Relaxed structures from a DFT study of a Si dangling bond (backed by three Si) near the interface of HfSiO4 on Si(001)

They can include metastable forms and reference structures, such as a clean host or a free molecule. Learned potentials proposed many of the starting structures, and made any amorphous part.

A reaction's end (H4Hf19O88Si123), relaxed in r2SCAN:
234
Lattice="10.8885 0 0 0 10.8885 0 -1.2979 0.0441 32.6726" pbc="T T T"
O 9.243 1.442 0.134
O 1.202 3.95 0.056
O 3.591 6.826 0.062
Si 0.249 5.238 0.447
Si 4.825 5.785 0.43
Si 5.627 10.258 0.436
Si 8.102 2.513 0.627
Si 7.432 8.664 0.613
Si 10.349 0.36 0.678
Si 2.278 2.898 0.738
Si 2.552 7.936 0.719
Si 9.325 4.197 1.721
Si 6.477 1.253 1.755
Si 6.449 6.888 1.784
Si 3.841 9.545 1.842
Si 3.841 4.165 1.895
Si 9.188 9.583 1.871
Si 1.038 1.427 2.033
Si 1.101 6.74 2.051
Si 5.187 2.7 3.14
Si 7.885 5.504 3.077
Si 2.463 0.012 3.218
Si 10.555 8.188 3.211
Si 7.852 0.041 3.267
Si 10.576 2.861 3.277
Si 5.121 8.167 3.269
Si 2.502 5.443 3.376
Si 6.558 4.103 4.486
Si 3.8 1.402 4.565
Si 9.219 1.442 4.589
Si 9.185 6.834 4.554
Si 1.075 9.541 4.558
Si 6.495 9.551 4.607
Si 1.074 4.118 4.673
Si 3.817 6.845 4.685
Si 5.139 0.041 5.946
Si 10.606 0.05 5.905
Si 7.871 2.786 5.942
Si 5.212 5.446 5.929
Si 10.569 5.506 5.948
Si 2.437 2.727 5.97
Si 2.417 8.213 5.975
Si 7.856 8.186 5.95
Si 1.065 1.376 7.324
Si 6.508 1.411 7.288
Si 3.814 4.114 7.286
Si 9.231 4.133 7.322
Si 6.521 6.821 7.333
Si 1.044 6.853 7.309
Si 3.781 9.579 7.329
Si 9.242 9.57 7.266
Si 7.872 0.032 8.624
Si 2.432 5.482 8.628
Si 2.423 0.036 8.702
Si -0.294 2.76 8.673
Si 5.162 2.768 8.654
Si 7.884 5.482 8.704
Si -0.303 8.221 8.652
Si 5.138 8.194 8.678
Si 3.811 1.423 10.017
Si 9.201 1.388 10.006
Si 1.094 4.132 10.013
Si 6.497 4.121 10.045
Si 3.753 6.835 10.033
Si 9.248 6.868 10.036
Si 1.053 9.546 10.039
Si 6.529 9.564 10.017
Si -0.326 0.026 11.354
Si 5.168 0.053 11.363
Si 7.844 2.735 11.388
Si 2.483 2.801 11.375
Si -0.26 5.508 11.367
Si 5.122 5.488 11.393
Si 2.394 8.183 11.421
Si 7.872 8.203 11.404
Si 1.087 1.398 12.616
Si 9.235 4.135 12.653
Si 6.489 6.836 12.748
Si 3.803 9.581 12.697
Si 6.457 1.409 12.8
Si 3.808 4.148 12.822
Si 1.05 6.826 12.837
Si 9.227 9.57 12.771
Si -0.232 2.785 13.918
Si 2.411 0.052 13.993
Si 7.812 5.382 14.038
Si 7.879 0.067 14.123
Si 5.12 8.221 14.101
Si 5.139 2.779 14.233
Si 2.475 5.516 14.22
Si -0.356 8.196 14.176
Si 9.311 1.493 15.293
Si 1.045 4.067 15.415
Si 9.047 6.801 15.414
Si 1.139 9.57 15.406
Si 3.606 1.438 15.479
Si 6.367 9.712 15.456
Si 6.532 4.127 15.604
Si 3.923 6.846 15.591
Si -0.149 0.209 16.597
Si -0.522 5.312 16.567
H 6.975 8.742 16.55
Si 8.308 2.993 16.793
Si 2.747 8.515 16.805
Si 4.816 10.871 16.805
Si 1.974 2.475 16.886
Si 5.379 5.649 17.024
Si 7.254 7.056 17.027
O 9.319 4.232 17.24
O 0.868 1.296 17.365
O 3.849 9.659 17.497
H 9.951 10.356 17.612
O 0.281 6.204 17.662
O 5.352 0.831 18.102
O 8.204 2.056 18.102
O 2.089 8.211 18.278
O 2.364 2.981 18.372
O 7.693 7.322 18.557
Hf 0.596 7.158 19.308
O 3.162 0.635 19.622
Si 4.795 0.993 19.612
O -0.308 0.435 19.837
O 9.917 8.544 19.786
Hf 3.202 9.405 19.886
Hf 8.847 1.713 19.951
Hf 1.534 2.091 19.991
O 9.866 5.865 20.069
O 4.177 7.733 20.081
O 5.112 2.431 20.249
O -0.099 3.242 20.183
O 7.531 0.361 20.299
O 4.374 5.037 20.264
O 1.979 6.233 20.285
O 1.277 9.2 20.342
Hf 8.287 7.244 20.443
O 8.342 3.628 20.466
Si -0.224 9.829 20.51
O 5.217 10.523 20.464
Si 3.543 6.361 20.715
Si 9.734 4.364 20.767
Si 4.266 3.612 21.017
O 2.724 3.162 21.095
O 7.605 8.961 21.288
Si 6.634 10.344 21.441
O 7.066 6.198 21.707
O 1.392 0.937 21.89
O 9.341 1.643 22.106
O 3.174 9.748 22.051
O -0.617 9.887 22.074
O 9.95 4.701 22.349
O 3.62 6.574 22.299
O 9.303 7.34 22.408
O 4.911 3.866 22.519
O 6.919 0.557 22.65
O 5.738 9.232 22.614
Si 2.67 0.28 22.716
O 3.838 1.337 22.925
Si 8.028 1.654 23.121
Hf 7.332 7.993 23.228
Hf -0.178 0.381 23.317
Si 9.659 6.007 23.279
Hf 4.125 8.179 23.326
O 7.353 3.097 23.379
Hf 6.56 5.015 23.365
O 5.726 6.954 23.92
O 2.077 7.979 24.029
O 8.249 5.877 24.111
O 1.855 10.885 24.104
Hf 4.561 2.666 24.209
O 0.049 6.152 24.23
O 8.91 0.981 24.352
O 7.827 9.138 24.686
Si 1.353 6.806 24.903
O 5.678 1.297 25.022
O -0.231 10.007 24.96
O 5.617 4.363 25.185
O 2.462 5.659 25.225
O 3.973 9.205 25.168
O 3 3.099 25.339
Hf 1.75 9.425 25.731
Hf 8.869 10.317 25.805
Si 2.529 4.38 26.216
O 0.979 7.67 26.221
Si 5.916 1.088 26.585
Si 4.535 9.259 26.692
O 7.454 0.678 26.922
O -1.049 1.178 26.949
O 1.066 4.279 26.936
O 5.659 8.154 27.065
O 5.071 10.718 27.089
Hf 5.712 4.409 27.229
O 1.214 10.632 27.218
O 5.627 2.481 27.315
O 8.988 9.166 27.41
O 3.588 4.595 27.457
O 3.166 9.094 27.526
O 7.63 4.71 27.74
Si 0.216 0.778 27.818
O 1.138 2.018 28.397
O 5.189 6.141 28.648
Si 5.805 7.646 28.624
Hf 8.414 1.1 28.68
Hf 0.604 4.097 28.784
O 9.575 3.207 28.892
Si 8.477 8.89 28.909
Si 8.653 4.6 28.99
O 7.389 7.676 29.003
O 3.541 0.845 29.059
O -0.917 5.612 29.058
O -0.583 0.302 29.181
O 5.258 3.808 29.542
O 7.845 10.268 29.466
Si 2.316 1.697 29.579
O 1.626 5.72 29.64
O 4.912 8.566 29.589
Hf 3.682 5.046 29.701
Hf 3.354 9.776 29.659
O 7.181 2.076 29.789
O -1.082 8.511 29.824
O 2.413 3.31 29.897
O 1.619 8.777 29.925
O 7.729 4.554 30.333
Si 6.554 3.402 30.43
Hf 0.184 7.023 30.396
O 1.579 0.677 30.612
Hf 0.2 10.107 30.741
O 3.981 5.392 31.589
O 3.851 10.267 31.557
O -0.95 6.112 31.716
H 6.559 8.303 31.917
O 6.108 3.2 31.961
O -1.047 10.803 32.036
O 0.402 8.435 32.057
H 1.686 2.238 32.322

A reaction's end (H4Hf19O88Si123), relaxed in r2SCAN:
234
Lattice="10.8885 0 0 0 10.8885 0 -1.2979 0.0441 32.6726" pbc="T T T"
O 9.241 1.443 0.134
O 1.196 3.949 0.056
O 3.586 6.825 0.059
Si 0.245 5.238 0.446
Si 4.822 5.785 0.425
Si 5.625 10.26 0.438
Si 8.1 2.515 0.625
Si 7.428 8.665 0.613
Si 10.346 0.362 0.68
Si 2.273 2.898 0.737
Si 2.55 7.936 0.721
Si 9.321 4.2 1.72
Si 6.473 1.255 1.754
Si 6.444 6.891 1.782
Si 3.837 9.547 1.842
Si 3.836 4.166 1.891
Si 9.183 9.586 1.871
Si 1.034 1.43 2.036
Si 1.096 6.741 2.051
Si 5.181 2.702 3.138
Si 7.88 5.507 3.075
Si 2.459 0.014 3.218
Si 10.55 8.189 3.21
Si 7.847 0.042 3.267
Si 10.571 2.865 3.277
Si 5.117 8.169 3.269
Si 2.497 5.444 3.374
Si 6.55 4.108 4.482
Si 3.794 1.405 4.564
Si 9.212 1.446 4.587
Si 9.179 6.837 4.553
Si 1.068 9.545 4.556
Si 6.489 9.553 4.609
Si 1.068 4.121 4.674
Si 3.81 6.848 4.683
Si 5.131 0.045 5.947
Si 10.599 0.053 5.902
Si 7.861 2.79 5.936
Si 5.205 5.451 5.926
Si 10.562 5.51 5.948
Si 2.43 2.73 5.97
Si 2.409 8.217 5.972
Si 7.85 8.188 5.952
Si 1.056 1.378 7.323
Si 6.502 1.417 7.286
Si 3.808 4.12 7.283
Si 9.216 4.138 7.317
Si 6.512 6.824 7.334
Si 1.036 6.86 7.307
Si 3.77 9.583 7.328
Si 9.236 9.575 7.266
Si 7.865 0.039 8.623
Si 2.428 5.491 8.622
Si 2.41 0.037 8.703
Si -0.313 2.761 8.663
Si 5.155 2.774 8.651
Si 7.872 5.482 8.707
Si -0.31 8.228 8.654
Si 5.131 8.202 8.676
Si 3.803 1.427 10.008
Si 9.193 1.391 10.011
Si 1.074 4.14 9.989
Si 3.748 6.844 10.03
Si 9.231 6.878 10.032
Si 1.042 9.549 10.05
Si 6.517 9.579 10.015
Si 6.487 4.119 10.053
Si 2.454 2.804 11.342
Si -0.267 5.518 11.349
Si -0.345 0.026 11.367
Si 5.156 0.067 11.364
Si 7.826 2.723 11.401
Si 5.117 5.498 11.393
Si 2.399 8.193 11.425
Si 7.858 8.218 11.402
Si 1.09 1.397 12.607
Si 9.238 4.133 12.631
Si 3.815 9.585 12.707
Si 6.456 1.389 12.83
Si 3.76 4.16 12.782
Si 1.038 6.835 12.82
Si 6.463 6.868 12.753
Si 9.196 9.583 12.792
Si -0.225 2.794 13.896
Si 2.42 0.06 13.991
Si 7.869 5.447 14.004
Si 5.134 8.264 14.143
Si 5.062 2.77 14.183
Si 2.449 5.522 14.205
Si -0.364 8.193 14.161
Si 7.781 10.868 14.2
Si 9.329 1.427 15.206
Si 1.044 4.063 15.411
Si 6.271 4.415 15.372
Si 9.034 6.858 15.448
Si 1.135 9.571 15.385
Si 3.637 1.398 15.508
Si 3.875 6.873 15.567
Si 6.494 9.482 15.701
H 7.097 3.332 16.396
Si -0.148 0.192 16.578
Si -0.522 5.335 16.551
Si 2.718 8.53 16.807
Si 4.881 10.8 16.819
Si 1.983 2.458 16.885
Si 8.553 2.84 16.851
Si 7.214 7.482 16.91
Si 5.45 5.852 16.978
O 9.315 4.227 17.211
O 0.854 1.294 17.335
O 3.821 9.659 17.519
H 9.941 10.361 17.597
O 0.297 6.184 17.663
O 5.357 0.819 18.109
O 8.391 1.931 18.133
O 2.05 8.227 18.278
O 2.349 2.967 18.376
O 7.642 7.543 18.502
Hf 0.589 7.147 19.311
O 3.158 0.639 19.633
Si 4.793 0.991 19.613
O 9.928 8.547 19.793
O -0.268 0.42 19.871
Hf 3.196 9.406 19.882
Hf 8.894 1.678 20.042
Hf 1.541 2.097 20.015
O 9.815 5.865 20.012
O 4.163 7.731 20.066
O 5.11 2.435 20.238
O -0.099 3.247 20.183
O 4.372 5.04 20.249
O 7.531 0.37 20.327
O 1.97 6.218 20.283
Hf 8.244 7.281 20.359
O 1.29 9.164 20.387
O 8.338 3.602 20.455
Si -0.203 9.809 20.543
O 5.215 10.529 20.474
Si 9.716 4.375 20.735
Si 3.537 6.359 20.709
Si 4.274 3.619 21.01
O 2.731 3.173 21.106
O 7.604 8.972 21.282
Si 6.627 10.347 21.457
O 7.061 6.207 21.664
O 1.4 0.944 21.92
O 3.185 9.754 22.062
O -0.61 9.889 22.101
O 9.357 1.647 22.154
O 9.951 4.72 22.31
O 3.62 6.578 22.291
O 9.303 7.352 22.357
O 4.926 3.873 22.507
O 5.745 9.235 22.615
Si 2.683 0.282 22.735
O 6.928 0.555 22.671
O 3.851 1.341 22.934
Si 8.028 1.651 23.16
Si 9.666 6.028 23.234
Hf 7.355 7.988 23.201
Hf 6.566 5.031 23.337
Hf 4.134 8.181 23.323
Hf -0.163 0.376 23.351
O 7.354 3.097 23.392
O 5.739 6.948 23.898
O 2.089 7.982 24.031
O 8.257 5.898 24.072
O 1.871 10.881 24.125
Hf 4.589 2.674 24.206
O 0.053 6.171 24.191
O 8.914 0.973 24.383
O 7.851 9.121 24.67
Si 1.355 6.803 24.887
O 5.699 1.3 25.022
O -0.22 10 24.982
O 5.63 4.376 25.176
O 2.456 5.646 25.206
O 3.989 9.194 25.17
O 3.022 3.096 25.334
Hf 1.762 9.412 25.746
Hf 8.87 10.294 25.815
Si 2.538 4.375 26.207
O 0.983 7.654 26.215
Si 5.923 1.089 26.586
Si 4.546 9.26 26.694
O 7.454 0.657 26.93
O 1.076 4.268 26.929
O -1.046 1.162 26.956
O 5.679 8.168 27.076
O 5.059 10.729 27.083
Hf 5.72 4.417 27.217
O 1.215 10.61 27.24
O 5.645 2.487 27.311
O 3.595 4.601 27.447
O 8.986 9.146 27.42
O 3.176 9.085 27.526
O 7.636 4.72 27.736
Si 0.218 0.766 27.826
O 1.139 2.011 28.395
O 5.191 6.144 28.644
Si 5.81 7.648 28.634
Hf 8.415 1.094 28.684
Hf 0.608 4.093 28.776
O 9.577 3.207 28.885
Si 8.478 8.883 28.922
Si 8.657 4.601 28.986
O 7.39 7.67 29.025
O 3.546 0.843 29.059
O -0.911 5.611 29.057
O -0.583 0.3 29.192
O 5.261 3.809 29.539
O 7.848 10.264 29.474
Si 2.319 1.694 29.577
O 1.629 5.716 29.634
O 4.912 8.565 29.595
Hf 3.685 5.044 29.695
Hf 3.353 9.776 29.662
O 7.183 2.074 29.79
O -1.077 8.509 29.833
O 2.416 3.307 29.891
O 1.622 8.772 29.929
O 7.733 4.553 30.33
Si 6.556 3.403 30.427
Hf 0.19 7.019 30.397
O 1.585 0.671 30.61
Hf 0.202 10.104 30.748
O 3.979 5.394 31.584
O 3.85 10.267 31.558
O -0.95 6.111 31.715
H 6.555 8.306 31.917
O 6.109 3.203 31.958
O -1.043 10.806 32.041
O 0.4 8.434 32.061
H 1.68 2.236 32.32

A reaction's end (H4Hf19O88Si123), relaxed in r2SCAN:
234
Lattice="10.8885 0 0 0 10.8885 0 -1.2979 0.0441 32.6726" pbc="T T T"
O 9.242 1.428 0.136
O 1.198 3.936 0.059
O 3.589 6.814 0.067
Si 0.249 5.227 0.445
Si 4.825 5.773 0.428
Si 5.626 10.246 0.438
Si 8.103 2.503 0.625
Si 7.43 8.649 0.616
Si 10.348 0.347 0.681
Si 2.275 2.884 0.739
Si 2.55 7.926 0.72
Si 9.325 4.185 1.723
Si 6.477 1.24 1.755
Si 6.447 6.874 1.786
Si 3.841 9.532 1.845
Si 3.84 4.151 1.893
Si 9.186 9.57 1.873
Si 1.036 1.414 2.038
Si 1.1 6.728 2.052
Si 5.184 2.684 3.14
Si 7.883 5.489 3.079
Si 10.552 8.172 3.213
Si 2.46 10.884 3.22
Si 7.849 0.026 3.269
Si 10.573 2.847 3.281
Si 5.119 8.152 3.272
Si 2.5 5.428 3.375
Si 6.555 4.085 4.486
Si 3.798 1.385 4.567
Si 9.215 1.426 4.592
Si 9.184 6.817 4.557
Si 1.072 9.524 4.56
Si 6.493 9.534 4.612
Si 1.073 4.102 4.676
Si 3.814 6.829 4.687
Si 10.602 0.031 5.907
Si 7.866 2.769 5.944
Si 5.208 5.426 5.928
Si 5.135 0.023 5.95
Si 2.433 2.708 5.972
Si 10.567 5.489 5.952
Si 2.412 8.195 5.978
Si 7.854 8.168 5.955
Si 1.061 1.355 7.326
Si 6.504 1.393 7.29
Si 3.81 4.095 7.286
Si 9.227 4.115 7.324
Si 1.041 6.837 7.315
Si 6.52 6.795 7.334
Si 3.776 9.559 7.333
Si 9.239 9.551 7.271
Si 7.867 0.014 8.627
Si 2.43 5.462 8.63
Si 2.414 0.013 8.707
Si -0.303 2.735 8.673
Si 5.157 2.75 8.656
Si 7.884 5.461 8.712
Si -0.307 8.204 8.662
Si 5.136 8.168 8.674
Si 3.805 1.404 10.016
Si 9.198 1.364 10.015
Si 1.081 4.114 10.008
Si 6.499 4.092 10.05
Si 3.755 6.812 10.034
Si 9.242 6.854 10.047
Si 6.527 9.536 10.011
Si 1.048 9.525 10.055
Si 5.148 10.899 11.347
Si 7.838 2.705 11.403
Si 2.461 2.773 11.368
Si -0.265 5.489 11.371
Si 5.145 5.478 11.391
Si 2.4 8.157 11.424
Si 7.87 8.195 11.418
Si -0.34 10.889 11.373
Si 1.073 1.377 12.63
Si 9.234 4.111 12.66
Si 3.81 9.543 12.711
Si 6.492 1.302 12.792
Si 3.782 4.161 12.788
Si 1.056 6.804 12.835
Si 6.474 6.849 12.767
Si 9.215 9.557 12.809
Si -0.247 2.764 13.936
Si 7.855 5.428 14.024
Si 2.378 10.881 13.985
Si 4.945 2.556 14.055
Si 2.483 5.508 14.227
Si -0.353 8.159 14.18
Si 5.143 8.244 14.151
Si 7.823 10.856 14.225
H 5.843 3.221 15.205
Si 9.261 1.485 15.295
Si 1.061 4.056 15.403
Si 1.106 9.547 15.426
Si 3.585 1.31 15.511
Si 9.052 6.825 15.468
Si 3.916 6.852 15.591
Si 6.511 9.463 15.692
Si 6.732 4.456 15.842
Si -0.186 0.207 16.598
Si -0.463 5.333 16.589
Si 2.735 8.51 16.821
Si 4.899 10.773 16.819
Si 1.969 2.451 16.882
Si 8.396 3.03 16.851
Si 7.224 7.476 16.931
Si 5.431 5.881 17.134
O 0.848 1.289 17.345
O 9.481 4.19 17.309
O 3.846 9.638 17.522
H 9.927 10.362 17.628
O 0.358 6.235 17.655
O 5.347 0.827 18.091
O 8.226 2.064 18.12
O 2.091 8.22 18.303
O 2.358 2.967 18.361
O 7.681 7.576 18.508
Hf 0.597 7.178 19.326
O 3.156 0.65 19.622
Si 4.788 1.007 19.598
O 9.931 8.575 19.79
O -0.292 0.46 19.851
Hf 3.206 9.42 19.889
Hf 8.858 1.731 19.977
Hf 1.527 2.105 20.001
O 9.83 5.894 20.01
O 4.168 7.748 20.124
O 5.103 2.452 20.222
O -0.102 3.269 20.168
O 7.526 0.397 20.306
O 4.354 5.056 20.261
O 1.961 6.254 20.327
Hf 8.258 7.306 20.369
O 1.286 9.218 20.362
O 8.336 3.648 20.461
Si -0.212 9.852 20.525
O 5.215 10.546 20.462
Si 9.726 4.401 20.731
Si 3.532 6.372 20.745
Si 4.264 3.627 21.007
O 2.722 3.177 21.094
O 7.611 9.001 21.279
Si 6.63 10.373 21.442
O 7.06 6.236 21.665
O 1.397 0.96 21.903
O 9.346 1.671 22.12
O 3.182 9.772 22.061
O -0.613 9.916 22.086
O 9.969 4.745 22.305
O 3.624 6.567 22.33
O 9.307 7.374 22.361
O 4.924 3.88 22.501
O 5.746 9.256 22.607
Si 2.679 0.302 22.726
O 6.922 0.583 22.655
O 3.847 1.36 22.925
Si 8.028 1.678 23.132
Si 9.669 6.047 23.234
Hf 7.353 8.014 23.199
Hf -0.17 0.407 23.331
Hf 6.563 5.053 23.328
Hf 4.136 8.199 23.32
O 7.351 3.121 23.381
O 5.745 6.975 23.902
O 2.087 8.002 24.027
O 8.258 5.908 24.066
O 1.865 10.909 24.115
Hf 4.589 2.688 24.2
O 0.052 6.189 24.198
O 8.912 1 24.362
O 7.847 9.148 24.67
Si 1.355 6.824 24.888
O 5.694 1.311 25.017
O -0.222 10.028 24.967
O 5.629 4.393 25.172
O 2.454 5.67 25.216
O 3.987 9.212 25.166
O 3.022 3.117 25.328
Hf 1.758 9.437 25.731
Hf 8.871 10.325 25.803
Si 2.537 4.391 26.206
O 0.98 7.683 26.211
Si 5.921 1.103 26.581
Si 4.545 9.271 26.69
O 7.457 0.685 26.925
O 1.077 4.277 26.931
O -1.043 1.181 26.955
O 5.671 8.17 27.068
O 5.071 10.735 27.083
Hf 5.72 4.428 27.21
O 1.217 10.627 27.233
O 5.633 2.499 27.306
O 3.595 4.612 27.448
O 8.988 9.174 27.41
O 3.177 9.101 27.525
O 7.636 4.72 27.737
Si 0.219 0.778 27.824
O 1.142 2.019 28.398
O 5.197 6.148 28.644
Si 5.811 7.654 28.626
Hf 8.417 1.102 28.683
Hf 0.609 4.098 28.778
O 9.578 3.211 28.89
Si 8.481 8.895 28.91
Si 8.656 4.604 28.988
O 7.394 7.68 29.008
O 3.549 0.848 29.062
O -0.913 5.616 29.057
O -0.581 0.306 29.189
O 5.259 3.812 29.545
O 7.849 10.271 29.471
Si 2.322 1.699 29.579
O 1.629 5.721 29.636
O 4.916 8.57 29.591
Hf 3.688 5.048 29.694
Hf 3.355 9.778 29.657
O 7.182 2.078 29.788
O -1.076 8.512 29.823
O 2.418 3.312 29.895
O 1.623 8.774 29.925
O 7.732 4.557 30.332
Si 6.556 3.405 30.429
Hf 0.187 7.019 30.393
O 1.586 0.673 30.609
Hf 0.205 10.104 30.741
O 3.982 5.39 31.586
O 3.85 10.262 31.56
O -0.944 6.103 31.716
H 6.559 8.287 31.921
O 6.114 3.198 31.962
O -1.041 10.793 32.042
O 0.406 8.428 32.058
H 1.681 2.222 32.323

A reaction's end (H4Hf19O88Si123), relaxed in r2SCAN:
234
Lattice="10.8885 0 0 0 10.8885 0 -1.2979 0.0441 32.6726" pbc="T T T"
O 9.247 1.435 0.137
O 1.209 3.943 0.06
O 3.594 6.82 0.067
Si 4.829 5.778 0.43
Si 5.629 10.251 0.439
Si 0.254 5.229 0.45
Si 8.106 2.507 0.627
Si 7.436 8.656 0.617
Si 10.352 0.353 0.683
Si 2.284 2.889 0.742
Si 2.553 7.931 0.719
Si 9.33 4.188 1.726
Si 6.483 1.244 1.76
Si 6.454 6.879 1.787
Si 3.845 9.536 1.847
Si 3.848 4.156 1.898
Si 9.193 9.575 1.876
Si 1.044 1.419 2.039
Si 1.106 6.732 2.055
Si 5.194 2.691 3.145
Si 7.891 5.495 3.083
Si 10.561 8.178 3.217
Si 2.469 10.891 3.224
Si 7.858 0.031 3.273
Si 10.582 2.852 3.284
Si 5.127 8.156 3.275
Si 2.508 5.434 3.379
Si 6.565 4.092 4.493
Si 3.808 1.391 4.572
Si 9.226 1.43 4.596
Si 9.193 6.823 4.561
Si 1.083 9.53 4.564
Si 6.502 9.538 4.616
Si 1.082 4.107 4.68
Si 3.825 6.833 4.692
Si 10.615 0.038 5.913
Si 7.879 2.774 5.949
Si 5.219 5.434 5.938
Si 5.147 0.029 5.955
Si 2.445 2.715 5.978
Si 10.577 5.495 5.956
Si 2.425 8.202 5.982
Si 7.865 8.173 5.961
Si 1.076 1.361 7.333
Si 6.519 1.398 7.297
Si 3.823 4.099 7.296
Si 9.24 4.12 7.33
Si 1.054 6.842 7.317
Si 6.532 6.804 7.343
Si 3.79 9.565 7.339
Si 9.252 9.558 7.277
Si 7.884 0.021 8.636
Si 2.443 5.47 8.636
Si 2.433 0.021 8.714
Si -0.285 2.744 8.681
Si 5.172 2.752 8.665
Si 7.892 5.462 8.717
Si -0.292 8.209 8.664
Si 5.153 8.182 8.687
Si 3.825 1.404 10.03
Si 9.215 1.374 10.023
Si 1.106 4.116 10.018
Si 3.771 6.82 10.039
Si 9.254 6.855 10.044
Si 6.542 9.552 10.029
Si 6.51 4.096 10.063
Si 1.063 9.531 10.056
Si 5.185 0.039 11.38
Si 7.849 2.703 11.416
Si 2.494 2.784 11.382
Si -0.252 5.491 11.367
Si 5.14 5.474 11.404
Si 2.42 8.169 11.428
Si 7.887 8.194 11.419
Si -0.319 10.898 11.375
Si 1.103 1.383 12.628
Si 9.247 4.119 12.659
Si 3.83 9.56 12.716
Si 6.487 1.357 12.844
Si 3.829 4.125 12.825
Si 1.068 6.808 12.823
Si 6.494 6.835 12.763
Si 9.231 9.561 12.799
Si -0.23 2.76 13.926
Si 2.44 0.045 14.002
Si 7.853 5.404 14.04
Si 5.168 8.249 14.14
Si 5.152 2.749 14.239
Si 2.467 5.478 14.203
Si -0.322 8.177 14.165
Si 7.848 10.867 14.21
Si 9.317 1.453 15.293
Si 1.053 4.04 15.418
Si 9.086 6.826 15.432
Si 1.151 9.569 15.402
Si 3.666 1.383 15.505
Si 3.855 6.875 15.549
Si 6.602 4.078 15.575
Si 6.52 9.499 15.686
Si -0.131 0.199 16.607
Si -0.5 5.305 16.584
Si 5.622 5.879 16.714
Si 8.357 2.97 16.794
Si 2.734 8.53 16.823
Si 4.895 10.794 16.825
Si 2.011 2.448 16.888
Si 7.319 7.547 16.889
O 9.36 4.205 17.251
O 0.898 1.278 17.375
O 3.847 9.643 17.527
H 9.978 10.339 17.622
O 0.32 6.185 17.673
O 5.352 0.823 18.111
O 8.2 2.044 18.099
H 5.247 5.523 18.105
O 2.068 8.212 18.286
O 2.374 2.987 18.371
O 7.625 7.54 18.503
Hf 0.574 7.17 19.314
O 3.142 0.645 19.62
Si 4.775 1.002 19.608
O -0.322 0.454 19.838
O 9.903 8.567 19.773
Hf 3.186 9.418 19.892
Hf 8.829 1.725 19.956
Hf 1.508 2.1 19.978
O 9.803 5.888 20.008
O -0.125 3.264 20.146
O 4.146 7.735 20.091
O 5.082 2.449 20.232
O 7.501 0.389 20.302
O 4.325 5.048 20.253
O 1.936 6.254 20.325
O 1.261 9.218 20.344
O 8.313 3.64 20.448
Hf 8.233 7.293 20.367
Si -0.239 9.846 20.509
O 5.192 10.539 20.472
Si 9.703 4.391 20.721
Si 3.507 6.372 20.736
Si 4.232 3.621 21.009
O 2.691 3.171 21.093
O 7.589 8.991 21.275
Si 6.612 10.366 21.442
O 7.035 6.227 21.658
O 1.378 0.951 21.887
O 9.326 1.664 22.106
O 3.161 9.762 22.053
O -0.636 9.907 22.072
O 9.948 4.733 22.297
O 3.612 6.573 22.317
O 9.285 7.363 22.351
O 4.893 3.882 22.502
O 5.728 9.248 22.609
Si 2.658 0.297 22.714
O 6.906 0.574 22.654
O 3.828 1.354 22.919
Si 8.013 1.673 23.122
Si 9.651 6.036 23.224
Hf 7.337 8.006 23.199
Hf -0.19 0.398 23.315
Hf 6.543 5.042 23.328
Hf 4.122 8.195 23.326
O 7.331 3.115 23.369
O 5.728 6.968 23.904
O 2.072 7.996 24.021
O 8.24 5.902 24.058
O 1.845 10.903 24.103
Hf 4.566 2.682 24.199
O 0.035 6.184 24.185
O 8.898 0.999 24.352
O 7.833 9.144 24.664
Si 1.336 6.819 24.882
O 5.672 1.306 25.016
O -0.24 10.024 24.956
O 5.614 4.384 25.168
O 2.436 5.665 25.211
O 3.968 9.212 25.166
O 3.003 3.113 25.328
Hf 1.74 9.434 25.725
Hf 8.857 10.325 25.798
Si 2.521 4.39 26.206
O 0.959 7.68 26.203
Si 5.906 1.099 26.579
Si 4.527 9.268 26.691
O 7.443 0.684 26.919
O -1.057 1.179 26.95
O 1.062 4.278 26.932
O 5.653 8.164 27.063
O 5.059 10.73 27.083
Hf 5.707 4.423 27.211
O 1.203 10.631 27.219
O 5.617 2.495 27.304
O 3.582 4.611 27.445
O 8.979 9.174 27.405
O 3.159 9.099 27.524
O 7.624 4.716 27.733
Si 0.207 0.779 27.819
O 1.131 2.018 28.395
O 5.187 6.144 28.642
Si 5.8 7.651 28.621
Hf 8.406 1.1 28.678
Hf 0.598 4.097 28.779
O 9.567 3.209 28.886
Si 8.472 8.893 28.905
Si 8.645 4.602 28.984
O 7.384 7.679 28.998
O 3.539 0.847 29.058
O -0.924 5.614 29.055
O -0.59 0.304 29.184
O 5.249 3.809 29.544
O 7.838 10.269 29.466
Si 2.312 1.698 29.575
O 1.619 5.719 29.637
O 4.907 8.569 29.587
Hf 3.679 5.047 29.697
Hf 3.348 9.779 29.662
O 7.172 2.077 29.784
O -1.086 8.511 29.82
O 2.408 3.311 29.892
O 1.616 8.775 29.923
O 7.722 4.556 30.327
Si 6.547 3.404 30.428
Hf 0.178 7.02 30.395
O 1.578 0.672 30.606
Hf 0.196 10.103 30.739
O 3.979 5.391 31.586
O 3.85 10.265 31.561
O -0.949 6.102 31.718
H 6.563 8.296 31.921
O 6.112 3.197 31.962
O -1.043 10.797 32.041
O 0.403 8.429 32.057
H 1.691 2.228 32.326
